Relaxed crystal structures

Zn2SnSiP4 (I-4), relaxed in r2SCANh:
{"group": "I-4", "cell": {"a": 5.511, "c": 10.881}, "sites": [["Zn", "2a", 0, 0, 0], ["Zn", "2c", 0, 0.5, 0.25], ["Sn", "2b", 0, 0, 0.5], ["Si", "2d", 0, 0.5, 0.75], ["P", "8g", 0.2288, 0.2495, 0.8668]]}

Zn15Sn8GeSi8P32 (P-4), relaxed in r2SCANh:
{"group": "P-4", "cell": {"a": 11.038, "c": 10.938}, "sites": [["Ge", "1a", 0, 0, 0], ["Zn", "1c", 0.5, 0.5, 0], ["Zn", "2g", 0, 0.5, -0.0004], ["Zn", "4h", 0.2504, 0.2503, 0.501], ["Zn", "4h", 0.0029, 0.2519, 0.2526], ["Zn", "4h", 0.4999, 0.25, 0.2505], ["Sn", "1b", 0, 0, 0.5], ["Sn", "1d", 0.5, 0.5, 0.5], ["Sn", "2g", 0, 0.5, 0.4974], ["Sn", "4h", 0.2513, 0.2512, -0.0001], ["Si", "4h", 0.0004, 0.253, 0.7469], ["Si", "4h", 0.4997, 0.2503, 0.7503], ["P", "4h", 0.1207, 0.1317, 0.857], ["P", "4h", 0.6141, 0.1252, 0.8673], ["P", "4h", 0.1143, 0.6248, 0.8667], ["P", "4h", 0.6138, 0.6237, 0.8668], ["P", "4h", 0.3641, 0.375, 0.367], ["P", "4h", 0.8641, 0.3745, 0.3656], ["P", "4h", 0.3662, 0.875, 0.3686], ["P", "4h", 0.8631, 0.8752, 0.3679]]}

Zn16PbSn7Si8P32 (P-4), relaxed in r2SCANh:
{"group": "P-4", "cell": {"a": 11.03, "c": 10.897}, "sites": [["Zn", "1a", 0, 0, 0], ["Zn", "1c", 0.5, 0.5, 0], ["Zn", "2g", 0, 0.5, 0.0006], ["Zn", "4h", 0.2508, 0.2505, 0.5002], ["Zn", "4h", -0.0002, 0.2505, 0.2487], ["Zn", "4h", 0.5002, 0.25, 0.2501], ["Pb", "1b", 0, 0, 0.5], ["Sn", "1d", 0.5, 0.5, 0.5], ["Sn", "2g", 0, 0.5, 0.4999], ["Sn", "4h", 0.2502, 0.2502, -0.0001], ["Si", "4h", -0.0005, 0.2512, 0.7511], ["Si", "4h", 0.4999, 0.2501, 0.7499], ["P", "4h", 0.1141, 0.1252, 0.867], ["P", "4h", 0.614, 0.1252, 0.8671], ["P", "4h", 0.1147, 0.6238, 0.8678], ["P", "4h", 0.6144, 0.6247, 0.8667], ["P", "4h", 0.3647, 0.3751, 0.3668], ["P", "4h", 0.8645, 0.3747, 0.3666], ["P", "4h", 0.3643, 0.8751, 0.3668], ["P", "4h", 0.861, 0.8712, 0.3629]]}

PtZn15Sn8Si8P32 (P-4), relaxed in r2SCAN:
{"group": "P-4", "cell": {"a": 11.07, "c": 10.789}, "sites": [["Pt", "1a", 0, 0, 0], ["Zn", "1c", 0.5, 0.5, 0], ["Zn", "2g", 0, 0.5, -0.0001], ["Zn", "4h", 0.2482, 0.2484, 0.4977], ["Zn", "4h", 0.0004, 0.248, 0.7553], ["Zn", "4h", 0.4992, 0.2493, 0.7471], ["Si", "1b", 0, 0, 0.5], ["Si", "1d", 0.5, 0.5, 0.5], ["Si", "2g", 0, 0.5, 0.5003], ["Si", "4h", 0.2548, 0.255, 0.0029], ["Sn", "4h", -0.0021, 0.2476, 0.2437], ["Sn", "4h", 0.5011, 0.2505, 0.2517], ["P", "4h", 0.1245, 0.1391, 0.8977], ["P", "4h", 0.6222, 0.1364, 0.8819], ["P", "4h", 0.1257, 0.6339, 0.8824], ["P", "4h", 0.6217, 0.6345, 0.8817], ["P", "4h", 0.374, 0.3855, 0.3842], ["P", "4h", 0.8748, 0.3834, 0.3837], ["P", "4h", 0.3721, 0.8862, 0.3828], ["P", "4h", 0.876, 0.8869, 0.3796]]}

TiZn16Sn7Si8P32 (P-4), relaxed in r2SCANh:
{"group": "P-4", "cell": {"a": 10.996, "c": 10.882}, "sites": [["Zn", "1a", 0, 0, 0], ["Zn", "1c", 0.5, 0.5, 0], ["Zn", "2g", 0, 0.5, 0.0019], ["Zn", "4h", 0.2468, 0.249, 0.4996], ["Zn", "4h", -0.0003, 0.248, 0.2523], ["Zn", "4h", 0.4993, 0.2503, 0.2496], ["Ti", "1b", 0, 0, 0.5], ["Sn", "1d", 0.5, 0.5, 0.5], ["Sn", "2g", 0, 0.5, 0.5005], ["Sn", "4h", 0.25, 0.2501, 0.0002], ["Si", "4h", 0.0002, 0.2503, 0.7502], ["Si", "4h", 0.4999, 0.2495, 0.7493], ["P", "4h", 0.1144, 0.1249, 0.867], ["P", "4h", 0.6158, 0.1242, 0.865], ["P", "4h", 0.1141, 0.6242, 0.8676], ["P", "4h", 0.614, 0.6249, 0.8667], ["P", "4h", 0.3633, 0.3739, 0.3672], ["P", "4h", 0.8644, 0.3741, 0.3678], ["P", "4h", 0.3651, 0.8743, 0.3661], ["P", "4h", 0.8684, 0.8834, 0.371]]}

Zn16PbSn8Si7P32 (P-4), relaxed in r2SCANh:
{"group": "P-4", "cell": {"a": 11.064, "c": 10.947}, "sites": [["Zn", "1a", 0, 0, 0], ["Zn", "1c", 0.5, 0.5, 0], ["Zn", "2g", 0, 0.5, -0.0009], ["Zn", "4h", 0.2532, 0.2547, 0.5005], ["Zn", "4h", 0.0007, 0.2542, 0.7556], ["Zn", "4h", 0.4995, 0.2498, 0.7498], ["Pb", "1b", 0, 0, 0.5], ["Si", "1d", 0.5, 0.5, 0.5], ["Si", "2g", 0, 0.5, 0.5003], ["Si", "4h", 0.2505, 0.2509, -0.001], ["Sn", "4h", 0.0012, 0.2547, 0.2455], ["Sn", "4h", 0.4996, 0.2504, 0.2502], ["P", "4h", 0.1259, 0.1353, 0.8835], ["P", "4h", 0.6219, 0.1369, 0.8864], ["P", "4h", 0.1265, 0.6336, 0.8858], ["P", "4h", 0.6246, 0.6351, 0.8824], ["P", "4h", 0.3759, 0.3874, 0.3829], ["P", "4h", 0.8754, 0.3852, 0.3833], ["P", "4h", 0.3751, 0.8857, 0.3824], ["P", "4h", 0.8594, 0.8715, 0.3683]]}

Zn16Sn8Si8P31H (P1), relaxed in r2SCAN:
{"group": "P1", "cell": {"a": 11.029, "b": 10.972, "c": 10.945, "alpha": 90.28, "beta": 89.48, "gamma": 90.49}, "sites": [["H", "1a", 0.3094, 0.4172, 0.3055], ["Zn", "1a", 0.0004, 0.0002, -0.0002], ["Zn", "1a", 0.5, -0.0016, 0.0031], ["Zn", "1a", -0.0069, 0.5032, -0.0059], ["Zn", "1a", 0.4976, 0.4999, -0.0009], ["Zn", "1a", 0.2479, 0.2375, 0.5173], ["Zn", "1a", 0.7515, 0.2522, 0.5065], ["Zn", "1a", 0.2535, 0.7442, 0.5015], ["Zn", "1a", 0.7449, 0.7424, 0.4982], ["Zn", "1a", -0.0016, 0.2519, 0.2492], ["Zn", "1a", 0.523, 0.2294, 0.2371], ["Zn", "1a", -0.0013, 0.75, 0.2495], ["Zn", "1a", 0.5004, 0.7427, 0.2541], ["Zn", "1a", 0.2508, -0.0022, 0.75], ["Zn", "1a", 0.7508, -0.0013, 0.7507], ["Zn", "1a", 0.2532, 0.505, 0.7492], ["Zn", "1a", 0.7486, 0.5011, 0.7491], ["Sn", "1a", 0.0018, 0.0003, 0.4995], ["Sn", "1a", 0.5014, -0.0057, 0.5006], ["Sn", "1a", -0.0009, 0.5, 0.498], ["Sn", "1a", 0.4763, 0.4597, 0.4873], ["Sn", "1a", 0.2487, 0.2525, -0.0018], ["Sn", "1a", 0.7509, 0.2494, 0.0005], ["Sn", "1a", 0.249, 0.7524, -0.0022], ["Sn", "1a", 0.7482, 0.7503, 0.0005], ["Si", "1a", 0.0013, 0.2499, 0.75], ["Si", "1a", 0.5067, 0.25, 0.7529], ["Si", "1a", 0, 0.751, 0.7482], ["Si", "1a", 0.4991, 0.7458, 0.747], ["Si", "1a", 0.251, 0.0002, 0.2522], ["Si", "1a", 0.752, -0.0036, 0.251], ["Si", "1a", 0.2355, 0.504, 0.2348], ["Si", "1a", 0.7465, 0.5021, 0.2541], ["P", "1a", 0.1152, 0.1237, 0.8654], ["P", "1a", 0.6152, 0.1214, 0.8698], ["P", "1a", 0.1129, 0.6261, 0.8649], ["P", "1a", 0.6135, 0.6241, 0.8668], ["P", "1a", 0.3863, 0.3757, 0.8648], ["P", "1a", 0.8834, 0.376, 0.8634], ["P", "1a", 0.387, 0.8761, 0.8651], ["P", "1a", 0.8858, 0.8761, 0.8668], ["P", "1a", 0.1127, 0.3866, 0.1223], ["P", "1a", 0.6222, 0.3875, 0.1338], ["P", "1a", 0.1241, 0.888, 0.1338], ["P", "1a", 0.6221, 0.8836, 0.1369], ["P", "1a", 0.3735, 0.1182, 0.1347], ["P", "1a", 0.8759, 0.1136, 0.1337], ["P", "1a", 0.372, 0.6161, 0.1292], ["P", "1a", 0.8725, 0.6149, 0.1332], ["P", "1a", 0.8622, 0.3738, 0.3665], ["P", "1a", 0.3635, 0.8727, 0.3662], ["P", "1a", 0.8641, 0.8717, 0.368], ["P", "1a", 0.1395, 0.1325, 0.3658], ["P", "1a", 0.642, 0.1219, 0.3727], ["P", "1a", 0.1338, 0.6274, 0.3643], ["P", "1a", 0.6244, 0.6134, 0.3749], ["P", "1a", 0.3814, 0.1327, 0.6368], ["P", "1a", 0.876, 0.135, 0.6339], ["P", "1a", 0.3805, 0.6282, 0.6263], ["P", "1a", 0.8741, 0.6357, 0.6324], ["P", "1a", 0.1272, 0.3683, 0.6332], ["P", "1a", 0.6267, 0.3666, 0.636], ["P", "1a", 0.1278, 0.8638, 0.6304], ["P", "1a", 0.6277, 0.8621, 0.6337]]}

AuZn16Sn8Si8P31 (P1), relaxed in r2SCAN:
{"group": "P1", "cell": {"a": 11.076, "b": 10.968, "c": 10.969, "alpha": 90.35, "beta": 89.12, "gamma": 90.39}, "sites": [["Au", "1a", 0.3586, 0.3864, 0.3564], ["Zn", "1a", 0.0001, 0.001, -0.0003], ["Zn", "1a", 0.4995, -0.0009, 0.0049], ["Zn", "1a", -0.0078, 0.5051, -0.0094], ["Zn", "1a", 0.4966, 0.5017, 0.001], ["Zn", "1a", 0.2492, 0.2398, 0.5129], ["Zn", "1a", 0.7542, 0.2487, 0.5045], ["Zn", "1a", 0.2526, 0.7418, 0.4974], ["Zn", "1a", 0.7495, 0.7478, 0.4999], ["Zn", "1a", -0.0027, 0.2517, 0.2476], ["Zn", "1a", 0.5152, 0.2388, 0.2459], ["Zn", "1a", -0.0021, 0.7517, 0.2486], ["Zn", "1a", 0.4957, 0.7422, 0.2525], ["Zn", "1a", 0.2505, -0.0018, 0.7487], ["Zn", "1a", 0.7513, -0.0004, 0.7511], ["Zn", "1a", 0.2532, 0.503, 0.7495], ["Zn", "1a", 0.7531, 0.5039, 0.7549], ["Sn", "1a", 0.0035, -0.0003, 0.4984], ["Sn", "1a", 0.5009, -0.0042, 0.5007], ["Sn", "1a", 0, 0.5013, 0.4975], ["Sn", "1a", 0.5093, 0.4776, 0.5096], ["Sn", "1a", 0.2469, 0.2518, -0.0009], ["Sn", "1a", 0.7498, 0.2501, 0.0016], ["Sn", "1a", 0.2491, 0.7531, -0.0028], ["Sn", "1a", 0.7479, 0.7517, 0.0008], ["Si", "1a", 0.002, 0.25, 0.7495], ["Si", "1a", 0.5047, 0.2483, 0.7559], ["Si", "1a", 0.0006, 0.7519, 0.7477], ["Si", "1a", 0.5, 0.7493, 0.7495], ["Si", "1a", 0.2504, 0.0011, 0.2513], ["Si", "1a", 0.7501, -0.0023, 0.2513], ["Si", "1a", 0.2306, 0.4964, 0.2324], ["Si", "1a", 0.749, 0.5023, 0.2527], ["P", "1a", 0.1152, 0.1237, 0.8645], ["P", "1a", 0.6151, 0.1212, 0.8715], ["P", "1a", 0.1137, 0.6276, 0.8634], ["P", "1a", 0.613, 0.6257, 0.8681], ["P", "1a", 0.386, 0.3761, 0.8668], ["P", "1a", 0.8842, 0.375, 0.8642], ["P", "1a", 0.3865, 0.879, 0.8655], ["P", "1a", 0.8859, 0.877, 0.8668], ["P", "1a", 0.1066, 0.3867, 0.1172], ["P", "1a", 0.6222, 0.3895, 0.1349], ["P", "1a", 0.124, 0.8892, 0.1331], ["P", "1a", 0.6209, 0.8837, 0.138], ["P", "1a", 0.3737, 0.1199, 0.1359], ["P", "1a", 0.874, 0.1138, 0.1336], ["P", "1a", 0.3669, 0.6146, 0.1295], ["P", "1a", 0.8731, 0.6165, 0.1317], ["P", "1a", 0.8626, 0.3749, 0.3671], ["P", "1a", 0.3629, 0.8742, 0.3665], ["P", "1a", 0.8644, 0.8745, 0.3671], ["P", "1a", 0.1381, 0.1326, 0.3648], ["P", "1a", 0.6398, 0.1238, 0.3718], ["P", "1a", 0.1317, 0.6274, 0.3605], ["P", "1a", 0.6315, 0.6218, 0.3723], ["P", "1a", 0.3803, 0.1344, 0.6366], ["P", "1a", 0.8781, 0.1341, 0.6338], ["P", "1a", 0.3809, 0.6313, 0.6296], ["P", "1a", 0.8746, 0.6369, 0.633], ["P", "1a", 0.1271, 0.3686, 0.6323], ["P", "1a", 0.6383, 0.3596, 0.6474], ["P", "1a", 0.1289, 0.8628, 0.629], ["P", "1a", 0.6274, 0.8643, 0.6339]]}

Zn16Sn8Si8BiP31 (P1), relaxed in r2SCAN:
{"group": "P1", "cell": {"a": 11.081, "b": 11.07, "c": 10.954, "alpha": 90.06, "beta": 89.95, "gamma": 90.04}, "sites": [["Bi", "1a", 0.3628, 0.3576, 0.3672], ["Zn", "1a", 0, 0.0003, -0.0002], ["Zn", "1a", 0.501, -0.0018, -0.0013], ["Zn", "1a", -0.0023, 0.5011, -0.0036], ["Zn", "1a", 0.4991, 0.5005, -0.0001], ["Zn", "1a", 0.2331, 0.2309, 0.5205], ["Zn", "1a", 0.7506, 0.2507, 0.5012], ["Zn", "1a", 0.2507, 0.7496, 0.5001], ["Zn", "1a", 0.7512, 0.7497, 0.5008], ["Zn", "1a", -0.0003, 0.2504, 0.25], ["Zn", "1a", 0.5184, 0.2336, 0.234], ["Zn", "1a", -0.0022, 0.7512, 0.2489], ["Zn", "1a", 0.5, 0.7493, 0.2502], ["Zn", "1a", 0.2492, -0.0017, 0.7521], ["Zn", "1a", 0.7501, 0, 0.7501], ["Zn", "1a", 0.2514, 0.5009, 0.7504], ["Zn", "1a", 0.7512, 0.5008, 0.7527], ["Sn", "1a", -0.0026, -0.0034, 0.4999], ["Sn", "1a", 0.5007, -0.001, 0.4998], ["Sn", "1a", 0.0001, 0.5001, 0.4992], ["Sn", "1a", 0.5086, 0.5056, 0.5083], ["Sn", "1a", 0.2493, 0.2508, -0.0003], ["Sn", "1a", 0.7523, 0.2498, -0.0007], ["Sn", "1a", 0.2498, 0.7529, -0.0026], ["Sn", "1a", 0.7497, 0.7503, -0.0002], ["Si", "1a", -0.0022, 0.25, 0.7517], ["Si", "1a", 0.5016, 0.2503, 0.7518], ["Si", "1a", 0, 0.75, 0.7497], ["Si", "1a", 0.4999, 0.7518, 0.751], ["Si", "1a", 0.2498, -0.0013, 0.2502], ["Si", "1a", 0.7523, -0.0027, 0.2502], ["Si", "1a", 0.2397, 0.5099, 0.2399], ["Si", "1a", 0.7506, 0.5003, 0.2501], ["P", "1a", 0.1138, 0.1247, 0.8667], ["P", "1a", 0.6151, 0.1242, 0.8679], ["P", "1a", 0.1143, 0.6253, 0.8659], ["P", "1a", 0.6137, 0.6252, 0.8671], ["P", "1a", 0.3859, 0.3757, 0.8669], ["P", "1a", 0.8851, 0.3754, 0.8666], ["P", "1a", 0.3864, 0.8771, 0.8664], ["P", "1a", 0.8858, 0.8757, 0.8667], ["P", "1a", 0.1188, 0.3872, 0.1283], ["P", "1a", 0.627, 0.3863, 0.13], ["P", "1a", 0.1238, 0.886, 0.1328], ["P", "1a", 0.6245, 0.8855, 0.1335], ["P", "1a", 0.3743, 0.1105, 0.1293], ["P", "1a", 0.8762, 0.1137, 0.1336], ["P", "1a", 0.3736, 0.6178, 0.1297], ["P", "1a", 0.8753, 0.6144, 0.132], ["P", "1a", 0.8641, 0.3743, 0.3668], ["P", "1a", 0.3644, 0.874, 0.3667], ["P", "1a", 0.8637, 0.8716, 0.3664], ["P", "1a", 0.1321, 0.122, 0.3674], ["P", "1a", 0.6408, 0.1219, 0.3676], ["P", "1a", 0.1316, 0.6306, 0.3659], ["P", "1a", 0.6383, 0.6277, 0.3667], ["P", "1a", 0.3772, 0.1311, 0.6386], ["P", "1a", 0.8743, 0.1351, 0.6332], ["P", "1a", 0.3758, 0.6382, 0.6354], ["P", "1a", 0.8746, 0.6352, 0.6337], ["P", "1a", 0.1224, 0.3651, 0.6376], ["P", "1a", 0.6299, 0.3642, 0.638], ["P", "1a", 0.1256, 0.8639, 0.6332], ["P", "1a", 0.6264, 0.8641, 0.6333]]}

Zn12PbSn5Si6P24 (C2), relaxed in r2SCANh:
{"group": "C2", "cell": {"a": 17.458, "b": 10.892, "c": 11.039, "beta": 108.43}, "sites": [["Pb", "2a", 0, -0.0001, 0], ["Sn", "2b", 0, 0.0001, 0.5], ["Sn", "4c", 0.3331, -0.0003, 0.1667], ["Sn", "4c", 0.3336, 0.0001, 0.6668], ["Zn", "2a", 0, 0.4998, 0], ["Zn", "2b", 0, 0.4993, 0.5], ["Zn", "4c", 0.3337, 0.5004, 0.1677], ["Zn", "4c", 0.3327, 0.4997, 0.6658], ["Zn", "4c", 0, 0.2516, 0.2505], ["Zn", "4c", 0.3334, 0.2503, 0.4171], ["Zn", "4c", 0.3329, 0.2483, 0.9164], ["Si", "4c", -0.0004, 0.7487, 0.2509], ["Si", "4c", 0.3332, 0.7499, 0.4164], ["Si", "4c", 0.3327, 0.7511, 0.9157], ["P", "4c", 0.0858, 0.8625, 0.904], ["P", "4c", 0.0831, 0.8668, 0.4057], ["P", "4c", 0.4165, 0.8669, 0.0723], ["P", "4c", 0.4164, 0.8671, 0.572], ["P", "4c", 0.7505, 0.8678, 0.2403], ["P", "4c", 0.7503, 0.8662, 0.7398], ["P", "4c", 0.9074, 0.1369, 0.8249], ["P", "4c", 0.9099, 0.1336, 0.3298], ["P", "4c", 0.2423, 0.1323, 0.9966], ["P", "4c", 0.2432, 0.1332, 0.497], ["P", "4c", 0.5759, 0.1329, 0.1631], ["P", "4c", 0.5765, 0.1321, 0.6621]]}

Zn15PbSn8Si8P32 (P-4), relaxed in r2SCANh:
{"group": "P-4", "cell": {"a": 11.087, "c": 10.952}, "sites": [["Pb", "1a", 0, 0, 0], ["Zn", "1c", 0.5, 0.5, 0], ["Zn", "2g", 0, 0.5, -0.0003], ["Zn", "4h", 0.2503, 0.25, 0.5009], ["Zn", "4h", 0.0041, 0.2544, 0.2555], ["Zn", "4h", 0.4996, 0.2503, 0.2508], ["Sn", "1b", 0, 0, 0.5], ["Sn", "1d", 0.5, 0.5, 0.5], ["Sn", "2g", 0, 0.5, 0.4967], ["Sn", "4h", 0.2543, 0.2544, -0.0004], ["Si", "4h", 0.0013, 0.2559, 0.7452], ["Si", "4h", 0.4998, 0.2505, 0.7499], ["P", "4h", 0.1325, 0.1423, 0.8465], ["P", "4h", 0.6138, 0.1257, 0.8671], ["P", "4h", 0.1145, 0.6247, 0.8669], ["P", "4h", 0.6118, 0.6222, 0.8661], ["P", "4h", 0.364, 0.3751, 0.3673], ["P", "4h", 0.864, 0.3757, 0.3667], ["P", "4h", 0.368, 0.8751, 0.3704], ["P", "4h", 0.8626, 0.8762, 0.3676]]}

Zn16PbSn7Si8P32 (I-4), relaxed in r2SCANh:
{"group": "I-4", "cell": {"a": 11.03, "c": 21.8}, "sites": [["Pb", "2a", 0, 0, 0], ["Sn", "2b", 0, 0, 0.5], ["Sn", "4f", 0, 0.5, 0], ["Sn", "8g", 0.2497, 0.2499, 0.2499], ["Zn", "4e", 0, 0, 0.25], ["Zn", "2c", 0, 0.5, 0.25], ["Zn", "2d", 0, 0.5, 0.75], ["Zn", "8g", 0.2509, 0.2505, 0.0001], ["Zn", "8g", 0.2507, 0.0001, 0.1257], ["Zn", "8g", 0.2502, 0.4997, 0.1249], ["Si", "8g", -0.0006, 0.2512, 0.1255], ["Si", "8g", 0.4998, 0.2501, 0.125], ["P", "8g", 0.139, 0.1289, 0.9315], ["P", "8g", 0.6357, 0.125, 0.9335], ["P", "8g", 0.1355, 0.6252, 0.9333], ["P", "8g", 0.6353, 0.6248, 0.9334], ["P", "8g", 0.3856, 0.3752, 0.1835], ["P", "8g", 0.8851, 0.3762, 0.1837], ["P", "8g", 0.3862, 0.8748, 0.1837], ["P", "8g", 0.886, 0.8749, 0.1834]]}

CuZn16Sn8Si8P31 (P1), relaxed in r2SCAN:
{"group": "P1", "cell": {"a": 11.061, "b": 10.955, "c": 10.945, "alpha": 90.4, "beta": 89.3, "gamma": 90.49}, "sites": [["Cu", "1a", 0.3566, 0.3724, 0.3509], ["Zn", "1a", 0.0008, 0.0008, 0], ["Zn", "1a", 0.4998, 0, 0.0046], ["Zn", "1a", -0.007, 0.5046, -0.0082], ["Zn", "1a", 0.4966, 0.5018, 0.0013], ["Zn", "1a", 0.2499, 0.2399, 0.5145], ["Zn", "1a", 0.7542, 0.2502, 0.5053], ["Zn", "1a", 0.2519, 0.7425, 0.4982], ["Zn", "1a", 0.7484, 0.746, 0.4995], ["Zn", "1a", -0.0016, 0.2533, 0.2468], ["Zn", "1a", 0.5195, 0.2371, 0.2463], ["Zn", "1a", -0.0002, 0.7505, 0.249], ["Zn", "1a", 0.4969, 0.7424, 0.2519], ["Zn", "1a", 0.2506, -0.0023, 0.7497], ["Zn", "1a", 0.7512, -0.0008, 0.7511], ["Zn", "1a", 0.253, 0.5035, 0.7497], ["Zn", "1a", 0.751, 0.5027, 0.7519], ["Sn", "1a", 0.0035, 0.0008, 0.4986], ["Sn", "1a", 0.5014, -0.0049, 0.5008], ["Sn", "1a", 0.0007, 0.5018, 0.4974], ["Sn", "1a", 0.4973, 0.4708, 0.4979], ["Sn", "1a", 0.2469, 0.2534, -0.0002], ["Sn", "1a", 0.7504, 0.2498, 0.0015], ["Sn", "1a", 0.25, 0.7515, -0.0011], ["Sn", "1a", 0.7479, 0.7513, 0.0004], ["Si", "1a", 0.002, 0.2499, 0.75], ["Si", "1a", 0.505, 0.2493, 0.755], ["Si", "1a", 0.0006, 0.7519, 0.7479], ["Si", "1a", 0.4999, 0.7471, 0.748], ["Si", "1a", 0.2514, 0.0014, 0.2521], ["Si", "1a", 0.7515, -0.0032, 0.2509], ["Si", "1a", 0.2383, 0.4923, 0.2403], ["Si", "1a", 0.749, 0.5024, 0.2529], ["P", "1a", 0.1156, 0.1239, 0.8651], ["P", "1a", 0.6151, 0.1217, 0.8706], ["P", "1a", 0.1136, 0.6274, 0.8639], ["P", "1a", 0.613, 0.6246, 0.8674], ["P", "1a", 0.3861, 0.3763, 0.8666], ["P", "1a", 0.8835, 0.3756, 0.8636], ["P", "1a", 0.3867, 0.8772, 0.8655], ["P", "1a", 0.886, 0.8769, 0.867], ["P", "1a", 0.1099, 0.389, 0.12], ["P", "1a", 0.6223, 0.389, 0.1349], ["P", "1a", 0.125, 0.8893, 0.1334], ["P", "1a", 0.6213, 0.8839, 0.1373], ["P", "1a", 0.3741, 0.1221, 0.1375], ["P", "1a", 0.8752, 0.1139, 0.1338], ["P", "1a", 0.3685, 0.6135, 0.1315], ["P", "1a", 0.8732, 0.6164, 0.1319], ["P", "1a", 0.863, 0.3749, 0.3669], ["P", "1a", 0.3632, 0.8737, 0.3664], ["P", "1a", 0.8652, 0.8731, 0.3671], ["P", "1a", 0.1394, 0.1343, 0.3646], ["P", "1a", 0.6421, 0.1223, 0.3728], ["P", "1a", 0.1336, 0.6264, 0.361], ["P", "1a", 0.6292, 0.6193, 0.3722], ["P", "1a", 0.3808, 0.1336, 0.6368], ["P", "1a", 0.8775, 0.1344, 0.634], ["P", "1a", 0.3797, 0.6292, 0.6269], ["P", "1a", 0.8746, 0.6363, 0.6328], ["P", "1a", 0.1272, 0.3685, 0.6325], ["P", "1a", 0.6326, 0.3624, 0.6414], ["P", "1a", 0.1286, 0.8635, 0.6294], ["P", "1a", 0.6276, 0.8632, 0.6338]]}

TiZn16Sn8Si7P32 (P-4), relaxed in r2SCANh:
{"group": "P-4", "cell": {"a": 11.043, "c": 10.906}, "sites": [["Zn", "1a", 0, 0, 0], ["Zn", "1c", 0.5, 0.5, 0], ["Zn", "2g", 0, 0.5, -0.0003], ["Zn", "4h", 0.2528, 0.2526, 0.5004], ["Zn", "4h", -0.0006, 0.2525, 0.7523], ["Zn", "4h", 0.4999, 0.2498, 0.7503], ["Ti", "1b", 0, 0, 0.5], ["Si", "1d", 0.5, 0.5, 0.5], ["Si", "2g", 0, 0.5, 0.4999], ["Si", "4h", 0.2499, 0.2502, -0.001], ["Sn", "4h", 0.0012, 0.252, 0.2484], ["Sn", "4h", 0.4998, 0.2499, 0.2501], ["P", "4h", 0.1249, 0.1353, 0.8825], ["P", "4h", 0.6235, 0.1362, 0.8851], ["P", "4h", 0.1256, 0.6347, 0.8848], ["P", "4h", 0.6248, 0.6353, 0.8828], ["P", "4h", 0.3754, 0.3866, 0.3827], ["P", "4h", 0.8751, 0.3858, 0.3828], ["P", "4h", 0.3748, 0.8857, 0.383], ["P", "4h", 0.869, 0.8793, 0.3786]]}

Zn16Sn8Si8BiP31 (P1), relaxed in r2SCANh:
{"group": "P1", "cell": {"a": 11.077, "b": 11.064, "c": 10.935, "alpha": 90.06, "beta": 89.93, "gamma": 90.04}, "sites": [["Bi", "1a", 0.363, 0.3587, 0.3673], ["Zn", "1a", 0, 0.0003, -0.0002], ["Zn", "1a", 0.501, -0.0017, -0.0012], ["Zn", "1a", -0.0023, 0.5012, -0.0036], ["Zn", "1a", 0.4992, 0.5005, 0], ["Zn", "1a", 0.2336, 0.2313, 0.5202], ["Zn", "1a", 0.7506, 0.2507, 0.5012], ["Zn", "1a", 0.2507, 0.7495, 0.5001], ["Zn", "1a", 0.7513, 0.7497, 0.5008], ["Zn", "1a", -0.0002, 0.2504, 0.25], ["Zn", "1a", 0.518, 0.2339, 0.2343], ["Zn", "1a", -0.0022, 0.7513, 0.2488], ["Zn", "1a", 0.4999, 0.7493, 0.2502], ["Zn", "1a", 0.2493, -0.0017, 0.7521], ["Zn", "1a", 0.7501, 0, 0.7501], ["Zn", "1a", 0.2515, 0.5009, 0.7503], ["Zn", "1a", 0.7513, 0.5008, 0.7528], ["Sn", "1a", -0.0025, -0.0034, 0.5], ["Sn", "1a", 0.5007, -0.001, 0.4998], ["Sn", "1a", 0.0001, 0.5, 0.4993], ["Sn", "1a", 0.5088, 0.5056, 0.5084], ["Sn", "1a", 0.2493, 0.2508, -0.0003], ["Sn", "1a", 0.7523, 0.2498, -0.0007], ["Sn", "1a", 0.2498, 0.753, -0.0025], ["Sn", "1a", 0.7497, 0.7503, -0.0001], ["Si", "1a", -0.0021, 0.2499, 0.7516], ["Si", "1a", 0.5016, 0.2503, 0.7518], ["Si", "1a", 0.0001, 0.7501, 0.7497], ["Si", "1a", 0.5001, 0.7518, 0.7511], ["Si", "1a", 0.2498, -0.0012, 0.2502], ["Si", "1a", 0.7522, -0.0027, 0.2502], ["Si", "1a", 0.2397, 0.5097, 0.2399], ["Si", "1a", 0.7507, 0.5003, 0.2501], ["P", "1a", 0.114, 0.1253, 0.8667], ["P", "1a", 0.6153, 0.1249, 0.868], ["P", "1a", 0.1146, 0.626, 0.866], ["P", "1a", 0.614, 0.626, 0.8672], ["P", "1a", 0.3858, 0.3751, 0.867], ["P", "1a", 0.8851, 0.3747, 0.8667], ["P", "1a", 0.3862, 0.8765, 0.8665], ["P", "1a", 0.8857, 0.8751, 0.8667], ["P", "1a", 0.1194, 0.387, 0.1281], ["P", "1a", 0.6277, 0.3861, 0.13], ["P", "1a", 0.1244, 0.886, 0.1327], ["P", "1a", 0.6251, 0.8854, 0.1335], ["P", "1a", 0.3736, 0.1108, 0.1293], ["P", "1a", 0.8755, 0.1139, 0.1336], ["P", "1a", 0.3729, 0.618, 0.1296], ["P", "1a", 0.8747, 0.6146, 0.1319], ["P", "1a", 0.8643, 0.375, 0.3669], ["P", "1a", 0.3646, 0.8747, 0.3668], ["P", "1a", 0.864, 0.8724, 0.3665], ["P", "1a", 0.132, 0.1214, 0.3675], ["P", "1a", 0.6405, 0.1214, 0.3678], ["P", "1a", 0.1314, 0.6299, 0.3659], ["P", "1a", 0.6382, 0.6272, 0.3668], ["P", "1a", 0.3778, 0.1311, 0.6386], ["P", "1a", 0.875, 0.1349, 0.6331], ["P", "1a", 0.3766, 0.6381, 0.6354], ["P", "1a", 0.8754, 0.6351, 0.6337], ["P", "1a", 0.1219, 0.3654, 0.6375], ["P", "1a", 0.6294, 0.3644, 0.6381], ["P", "1a", 0.125, 0.8641, 0.6331], ["P", "1a", 0.6258, 0.8644, 0.6333]]}
